Relaxed structures: amorphous Si60Ca20Zr20 oxide

A learned potential made each cell by melting and quenching, and DFT then relaxed it at 0 K.

A cell of the glass, with its volume free (Ca7O63Si21Zr7), relaxed in r2SCAN+rVV10:
98
Lattice="10.905 0 0 0 10.905 0 0 0 10.905" pbc="T T T"
Si 5.537 10.431 0.032
Si 4.195 1.912 0.288
O 8.68 1.877 0.555
O 4.402 9.425 0.584
O 1.101 2.753 0.843
O 5.238 3.025 0.753
O 1.879 8.251 0.897
Si 1.03 6.834 1.022
O 8.351 6.943 1.11
Ca 4.096 6.855 1.156
O 6.228 0.355 1.254
O 2.118 5.738 1.419
Zr 2.486 10.173 1.418
O 6.004 5.381 1.531
O 3.525 1.173 1.559
O 0.919 0.374 2.041
Si 5.924 3.841 1.987
Si 0.757 1.971 2.214
Si 8.602 2.131 2.155
O 10.812 6.867 2.206
O 7.376 3.197 2.389
Si 9.218 6.681 2.428
O 10.132 2.404 2.615
Si 6.538 0.208 2.811
O 8.984 5.158 2.96
O 6.764 9.538 3.034
O 8.048 0.864 3.058
O 4.911 3.686 3.244
O 1.817 2.573 3.308
O 3.832 6.423 3.349
O 3.04 9.717 3.312
Ca 1.885 5.319 3.642
O 8.8 7.784 3.579
O 5.542 0.961 3.835
O 6.276 7.229 3.93
Zr 3.718 2.316 3.996
Si 7.365 8.405 3.989
O 1.447 7.865 4.378
Si 9.008 4.644 4.523
Si 4.816 6.862 4.49
Si 2.711 8.812 4.588
O 9.068 3.103 4.978
O 10.309 5.511 5.035
O 7.516 5.09 5.069
O 4.14 8.192 5.203
O 2.976 3.74 5.334
Ca 7.349 1.56 5.359
O 7.457 9.085 5.467
O 3.443 1.187 5.719
O 5.084 5.807 5.727
O 2.046 6.055 5.943
Zr 0.203 7.157 5.889
Si 6.271 4.691 5.991
O 10.457 9.132 6.032
O 2.43 9.727 5.955
O 0.639 0.737 6.115
O 5.846 3.16 6.067
Si 2.209 0.38 6.311
Si 2.43 4.628 6.613
O 8.521 6.995 6.687
O 9.083 0.592 6.756
Si 10.382 10.528 6.764
Ca 10.243 2.717 6.881
Si 7.634 8.35 6.92
Ca 4.575 9.598 7.161
O 6.093 0.521 7.343
O 1.096 4.044 7.324
O 6.13 7.952 7.412
O 9.373 4.65 7.547
O 6.708 5.193 7.54
Ca 4.492 2.317 7.749
O 3.685 4.721 7.711
Si 8.258 5.757 7.747
O 0.364 6.976 7.845
O 2.58 0.479 7.927
O 8.399 9.31 7.936
Zr 4.718 6.503 8.124
O 3.466 7.941 8.317
O 0.167 10.421 8.31
Zr 7.607 0.16 8.5
O 8.383 1.991 8.911
Si 1.335 0.43 9.047
Zr 10.895 5.302 9.003
O 8.46 6.345 9.223
O 0.826 1.941 9.256
Ca 1.419 8.35 9.312
O 1.628 4.554 9.818
O 6.656 9.933 9.907
O 5.387 6.458 9.987
O 4.859 0.828 10.136
O 3.169 2.574 10.112
O 9.981 3.815 10.083
Si 8.641 2.94 10.207
Si 1.595 3.041 10.266
O 1.852 10.508 10.29
O 7.42 3.987 10.408
O 0.293 6.738 10.486
Zr 7.178 5.905 10.787

A cell of the glass, with its volume free (Ca7O63Si21Zr7), relaxed in r2SCAN+rVV10:
98
Lattice="11.2048 0 0 0 11.2048 0 0 0 11.2048" pbc="T T T"
O 11.121 6.725 0.097
O 10.917 9.494 0.103
O 2.575 6.262 0.229
O 3.135 8.891 0.346
O 6.805 6.456 0.377
Si 0.894 2.813 0.546
O 5.653 10.325 0.716
Si 10.658 8.144 0.843
O 1.477 4.112 1.328
Ca 7.124 8.382 1.311
O 0.325 1.548 1.38
Ca 8.018 2.319 1.539
O 9.216 7.762 1.537
Zr 1.17 6.06 1.818
Zr 4.026 9.881 1.885
O 2.38 10.993 1.946
O 0.343 7.991 2.272
O 9.31 1.015 2.816
Si 10.818 1.52 2.881
O 6.333 2.121 2.862
O 5.567 8.849 2.918
O 8.527 4.053 3.017
O 2.636 6.49 3.043
O 10.69 5.657 3.127
O 4.35 0.271 3.325
O 10.967 3.058 3.394
Zr 9.813 7.692 3.613
O 8.109 8.945 3.614
O 2.947 9.087 3.596
Si 9.949 4.287 3.722
Si 5.706 1.013 3.795
O 0.397 0.531 3.874
Si 6.591 9.325 4.063
O 6.733 10.964 4.144
Zr 2.285 11.088 4.055
Si 2.728 7.59 4.213
Ca 6.657 3.915 4.383
O 6.072 5.985 4.423
Ca 9.129 10.959 4.744
O 8.898 6.665 4.974
O 1.294 7.573 4.995
O 5.354 1.914 5.139
O 10.417 9.008 5.131
O 3.865 7.249 5.279
O 2.724 1.355 5.421
O 9.817 4.354 5.363
Si 5.452 7.006 5.435
O 6.13 8.575 5.449
O 1.51 10.159 5.74
Si 0.654 8.8 5.853
Si 4.201 1.197 6.087
Si 9.384 5.707 6.188
O 4.601 10.865 6.168
O 9.875 0.611 6.638
O 7.369 10.949 6.867
O 10.579 6.412 7.003
O 5.665 6.628 7.005
O 5.902 4.02 7.122
O 8.075 5.38 7.083
Ca 0.868 0.957 7.173
O 4.188 1.952 7.494
O 0.884 8.451 7.466
Zr 5.689 9.711 7.493
Si 6.568 5.451 7.624
Si 8.676 0.298 7.665
O 3.733 8.975 7.855
Si 4.972 3.168 8.184
O 7.212 8.528 8.228
O 0.274 2.742 8.254
Si 2.216 9.138 8.321
O 8.314 1.621 8.575
O 9.209 10.294 8.658
O 3.832 4.133 8.77
O 1.734 10.57 8.839
Zr 11.177 6.777 8.9
O 10.044 5.046 9.11
O 6.54 5.523 9.239
Si 8.426 8.969 9.18
O 5.696 10.698 9.237
O 5.936 2.561 9.312
Si 11.191 3.89 9.266
O 1.251 5.015 9.41
O 9.453 7.737 9.477
O 2.015 7.863 9.462
Si 7.434 2.196 9.803
O 4.619 7.146 10.142
Zr 2.966 4.318 10.513
Si 5.674 5.944 10.584
Si 3.136 7.567 10.648
O 7.678 9.503 10.594
Si 6.511 10.697 10.609
O 8.047 3.354 10.711
O 2.183 2.409 10.843
O 10.885 3.33 10.812
O 7.242 0.931 10.883
Ca 8.731 5.494 10.87
Ca 1.355 10.887 11.094
O 4.801 4.722 11.188

A cell of the glass, with its volume free (Ca7O63Si21Zr7), relaxed in r2SCAN+rVV10:
98
Lattice="10.9845 0 0 0 10.9845 0 0 0 10.9845" pbc="T T T"
O 7.161 5.787 0.009
O 0.855 3.672 0.118
O 5.517 8.054 0.218
O 9.844 10.109 0.323
Si 1.386 2.067 0.365
O 9.836 5.257 0.36
O 4.389 10.527 0.633
O 10.753 1.639 0.694
Si 4.351 2.941 0.718
O 4.439 4.551 0.849
O 8.853 7.686 0.778
O 0.51 7.917 0.762
Si 2.771 10.247 0.87
O 6.816 10.413 0.907
Si 5.577 9.38 1.033
O 1.809 0.508 1.134
Si 10.11 8.685 1.068
O 2.837 2.591 1.185
O 3.017 6.933 1.172
O 5.58 2.074 1.342
Si 3.908 5.762 1.84
Ca 10.491 4.251 2.42
O 2.77 9.548 2.375
O 5.21 6.249 2.612
O 5.367 9.067 2.63
O 10.209 9.03 2.685
O 2.79 5.29 2.941
Ca 1.42 7.579 2.963
Ca 6.563 1.027 3.173
Ca 2.393 1.256 3.257
O 1.289 3.167 3.432
O 8.122 5.502 3.443
O 8.537 0.122 3.47
O 7.789 8.583 3.522
Si 4.024 9.433 3.472
Zr 6.767 6.929 3.591
O 9.094 3.111 3.739
Si 9.023 9.588 3.698
O 0.124 5.887 3.875
O 6.549 3.478 4.037
Si 2.459 4.098 3.997
O 3.889 3.241 4.08
O 4.269 10.908 4.099
O 0.661 0.274 4.385
Si 8.059 4.16 4.374
O 3.612 8.279 4.46
Ca 9.696 1.39 4.941
Si 5.257 3.262 5.001
O 9.578 9.482 5.23
O 2.049 4.805 5.4
Si 0.72 5.869 5.36
O 6.291 6.636 5.453
O 5.521 1.769 5.579
O 1.457 7.301 5.624
O 2.545 1.499 5.662
Si 1.368 0.373 5.793
O 8.241 4.433 5.949
O 5.129 4.346 6.141
Zr 4.179 0.477 6.272
O 2.299 10.124 6.345
Zr 3.063 8.153 6.509
Si 8.964 8.908 6.638
O 10.934 5.393 6.685
Si 5.607 5.809 6.662
O 9.008 7.323 6.677
O 7.45 9.505 6.805
O 4.853 9.607 6.881
O 0.385 0.724 7.035
O 8.789 1.145 6.98
O 4.18 6.549 6.971
Zr 9.063 5.495 7.551
Si 9.891 0.381 7.77
Ca 2.284 5.266 7.814
Si 6.214 9.528 7.847
O 9.875 9.705 7.764
O 6.535 5.613 7.982
O 3.63 0.749 8.213
O 3.107 3.392 8.167
O 2.174 8.107 8.325
O 6.124 8.178 8.654
Ca 1.591 10.365 8.699
O 10.027 4.16 8.924
O 6.262 10.817 8.881
Si 3.28 2.112 9.015
O 10.348 0.658 9.309
O 8.942 6.633 9.277
O 0.958 5.816 9.7
O 3.782 6.274 9.667
Zr 5.751 6.595 9.748
O 1.952 1.612 9.858
O 4.541 2.324 10.139
Si 10.891 4.658 10.181
Zr 2.168 7.325 10.302
Zr 6.362 0.873 10.586
O 2.333 9.416 10.581
Si 9.761 0.675 10.834
O 8.261 1.312 10.764
Si 8.666 6.346 10.829

A cell of the glass, with its volume free (Ca7O63Si21Zr7), relaxed in r2SCAN+rVV10:
98
Lattice="10.9523 0 0 0 10.9523 0 0 0 10.9523" pbc="T T T"
O 6.648 4.413 0.045
O 8 7.069 0.041
Si 6.783 0.071 0.055
Ca 3.613 0.736 0.198
Zr 10.235 7.147 0.22
Si 3.986 7.829 0.309
O 8.106 0.897 0.448
O 9.952 3.322 0.439
O 5.598 7.893 0.492
O 0.937 5.967 0.599
Ca 10.253 0.064 0.785
O 1.7 0.036 0.974
O 10.926 8.783 1.043
O 5.682 0.351 1.212
O 3.323 4.116 1.396
Zr 7.312 5.65 1.512
O 9.538 5.76 1.613
Si 9.774 4.126 1.849
O 3.253 7.971 1.764
Zr 1.722 9.523 2.238
Ca 7.226 1.804 2.311
O 8.21 3.897 2.332
O 5.426 5.555 2.304
O 0.115 3.818 2.73
Si 4.238 4.541 2.66
O 7.138 7.298 2.721
Ca 1.297 5.941 2.855
O 8.638 9.464 2.932
O 0.163 10.711 3.058
O 3.174 10.514 3.311
O 9.062 1.062 3.387
O 4.987 3.226 3.358
Ca 4.918 7.601 3.556
O 3.322 5.325 3.749
Si 9.619 10.535 3.665
O 1.127 8.127 3.78
Si 7.944 8.208 3.762
Ca 0.177 2.007 4.087
O 9.116 7.348 4.45
Si 3.323 0.558 4.566
O 2.399 1.884 4.594
O 4.913 1.036 4.723
O 7.108 2.448 4.671
Si 5.485 2.54 4.752
O 6.81 8.719 4.798
O 0.368 5.796 4.875
O 9.602 3.736 4.981
O 9.893 9.926 5.176
Zr 10.843 7.86 5.252
Ca 2.678 4.04 5.441
Si 8.424 2.765 5.62
Si 10.525 4.796 5.849
O 4.473 8.141 5.837
O 3.056 10.551 5.876
O 9.307 1.499 6.017
O 4.965 3.421 6.02
O 6.906 6.172 6.383
O 0.772 4.024 6.622
Si 3.861 9.393 6.634
O 7.763 3.666 6.777
O 9.495 5.631 6.775
Zr 6.5 8.067 6.827
O 0.662 7.492 7.05
Zr 8.996 10.642 6.954
O 8.284 8.833 7.137
Si 7.958 5.241 7.162
O 5.257 9.974 7.359
O 7.267 0.637 7.498
Si 4.561 3.086 7.617
O 3.083 3.714 7.634
O 4.617 1.47 7.696
O 1.223 1.917 7.802
O 2.958 8.888 7.848
O 10.685 10.562 7.951
Si 5.8 0.413 8.062
Si 1.311 3.583 8.276
Si 0.665 6.875 8.528
Si 0.639 0.73 8.673
O 5.624 3.609 8.713
O 7.67 5.283 8.742
O 1.522 5.475 8.698
O 10.621 3.71 8.816
O 6.336 7.821 8.867
O 10.175 6.747 9.24
Si 2.352 9.239 9.276
O 1.875 10.801 9.322
O 8.191 2.848 9.471
Si 7.023 4.001 9.497
O 1.287 8.06 9.55
O 5.796 0.421 9.686
O 10.52 1.33 9.815
O 2.01 3.248 9.821
Si 9.781 2.84 9.855
O 3.658 6.504 10.428
Si 6.839 8.056 10.367
O 3.52 9.201 10.428
O 7.406 9.559 10.604
Zr 2.407 4.97 10.704

A cell of the glass, with its volume free (Ca7O63Si21Zr7), relaxed in r2SCAN+rVV10:
98
Lattice="11.2153 0 0 0 11.2153 0 0 0 11.2153" pbc="T T T"
O 3.254 2.041 0.044
Si 7.738 6.917 0.13
Si 4.386 9.468 0.102
O 10.557 8.201 0.321
O 4.518 11.026 0.381
O 6.363 6.319 0.688
Ca 1.418 5.179 0.928
O 1.525 0.157 1.142
O 8.846 0.849 1.147
Si 2.189 1.607 1.244
O 6.026 1.988 1.234
O 3.722 4.488 1.194
O 5.162 8.714 1.243
Ca 6.015 4.187 1.433
O 1.298 2.966 1.45
O 8.245 7.693 1.556
Si 9.799 8.242 1.747
O 9.787 9.808 2.215
Si 8.714 11.036 2.339
Zr 5.967 7.413 2.562
O 7.238 10.481 2.641
Ca 5.193 0.513 2.654
O 2.987 1.562 2.717
O 10.542 7.352 2.869
O 0.998 5.013 3.252
O 6.416 5.505 3.384
O 4.15 7.305 3.351
O 0.348 1.559 3.473
Ca 1.806 10.745 3.463
Zr 1.801 3.117 3.594
O 9.082 0.56 3.756
O 1.728 8.311 3.994
O 6.694 8.345 4.116
O 4.092 10.364 4.133
Zr 0.443 6.584 4.305
O 3.507 3.907 4.356
Si 10.391 1.217 4.475
Si 3.156 7.717 4.521
O 6.417 0.863 4.628
Zr 7.271 10.078 4.721
O 6.665 3.494 5.013
Si 6.471 5.111 4.955
O 2.595 6.264 5.135
O 11.002 0.013 5.389
O 9.812 2.421 5.381
O 9.021 9.416 5.44
Si 3.58 4.985 5.526
O 10.297 5.862 5.539
O 1.427 2.696 5.581
Si 6.396 2.051 5.702
O 5.09 5.51 5.744
Si 4.346 10.004 5.69
O 7.669 5.844 5.768
O 3.747 8.484 5.825
Si 10.265 10.041 6.227
O 5.896 9.976 6.294
O 0.312 9.057 6.436
O 5.011 2.08 6.529
Si 9.066 5.669 6.566
O 3.529 11.074 6.594
O 7.64 1.822 6.77
Si 9.086 2.556 6.811
O 2.907 4.457 6.941
Si 1.877 3.088 7.059
O 9.007 4.127 7.205
O 1.188 6.893 7.383
Si 4.073 1.117 7.472
O 9.61 10.627 7.602
Si 1.025 8.444 7.756
O 2.783 2.015 7.853
O 9.253 6.559 7.897
O 9.937 1.929 8.041
O 0.744 3.767 7.992
O 2.457 9.048 8.29
Si 10.429 0.458 8.603
O 4.948 0.611 8.726
Zr 1.721 5.463 8.698
Ca 6.604 10.037 8.66
O 0.733 0.167 8.784
O 0.013 8.641 9.007
O 3.211 6.749 9.375
Ca 9.806 4.019 9.498
Si 3.314 8.321 9.456
Zr 9.89 7.282 9.694
O 4.833 8.985 9.728
O 0.15 5.798 9.943
O 9.743 0.256 10.077
O 7.929 8.025 10.144
O 2.389 4.285 10.214
O 7.153 0.329 10.291
O 5.06 3.46 10.31
O 8.464 2.641 10.462
Zr 5.413 1.449 10.684
Ca 0.671 10.152 10.707
Si 8.513 1.098 10.793
O 8.852 5.814 10.885
Si 3.623 3.681 11.024
O 2.824 8.936 10.958

A cell of the glass, with its volume free (Ca7O63Si21Zr7), relaxed in r2SCAN+rVV10:
98
Lattice="11.0003 0 0 0 11.0003 0 0 0 11.0003" pbc="T T T"
Si 0.78 1.382 0.078
Si 9.11 5.68 0.119
Ca 1.246 8.613 0.093
Ca 5.016 8.297 0.191
Si 5.122 1.925 0.343
O 3.244 9.816 0.365
O 6.56 2.591 0.571
O 0.917 4.698 0.618
O 9.311 7.254 0.582
O 10.769 2.437 0.698
Si 8.112 8.333 0.862
O 2.086 1.089 0.953
Si 3.21 0.026 1.427
O 9.594 4.773 1.423
O 4.608 0.868 1.479
Si 10.951 3.76 1.68
O 7.054 7.551 1.823
O 8.718 9.53 1.788
O 5.848 4.88 1.872
O 1.702 7.746 2.12
Ca 7.788 3.429 2.189
O 4.521 7.771 2.491
O 1.285 3.604 2.687
O 3.19 5.612 2.937
Si 3.027 7.268 2.886
O 9.981 3.042 2.999
Zr 6.076 6.317 3.048
O 2.844 10.526 2.95
O 9.059 0.688 3.122
O 0.613 0.878 3.194
Si 8.419 10.223 3.217
Si 2.132 4.533 3.621
O 6.861 10.557 3.619
Si 10.26 1.613 3.716
Ca 0.287 7.734 3.967
Si 1.666 0.022 4.057
O 6.967 2.357 4.092
O 7.244 4.874 4.117
O 9.083 9.265 4.352
O 2.866 7.705 4.494
O 1.298 5.552 4.609
Si 6.678 0.832 4.697
O 3.112 3.811 4.729
O 1.094 9.718 4.771
Ca 4.166 9.708 4.832
O 5.089 0.804 4.963
O 5.138 6.306 4.965
O 2.527 0.88 5.113
Si 7.083 3.65 5.165
O 7.524 7.433 5.17
O 10.297 1.591 5.315
Zr 3.095 5.946 5.662
Si 8.816 8.368 5.731
O 7.705 0.65 5.902
Zr 3.784 2.207 5.914
Si 6.278 6.837 6.029
O 10.254 7.723 5.968
O 5.681 3.54 6.06
O 8.262 3.419 6.22
O 5.412 8.037 6.683
Zr 9.171 1.795 6.936
Ca 1.235 8.762 6.869
O 6.711 5.62 6.961
O 8.19 9.03 7.057
O 3.531 9.74 7.084
O 3.968 4.788 7.245
O 2.421 6.864 7.213
O 2.337 2.394 7.39
O 4.782 1.35 7.505
Si 5.609 4.52 7.594
O 10.667 2.858 7.869
Si 4.702 8.932 7.855
O 9.801 0.193 8.237
Si 1.17 2.906 8.371
O 7.439 1.027 8.537
O 5.846 9.818 8.533
Si 5.935 1.63 8.593
O 6.092 3.278 8.622
Ca 3.075 0.345 8.777
O 1.16 9.887 8.817
Zr 7.888 9.945 8.775
O 1.541 4.409 9.007
O 5.375 5.512 8.96
Zr 3.373 6.121 9.018
O 4.058 8.041 9.05
Si 10.688 10.344 9.291
O 1.372 1.833 9.623
O 9.667 9.145 9.62
O 5.166 1.049 9.943
O 10.14 5.439 9.877
O 1.538 6.705 9.982
Si 0.734 5.313 10.157
O 7.265 8.921 10.611
Zr 5.614 4.651 10.847
O 7.607 5.288 10.808
O 10.983 10.989 10.798
O 4.164 6.137 10.943
O 4.173 3.194 10.996
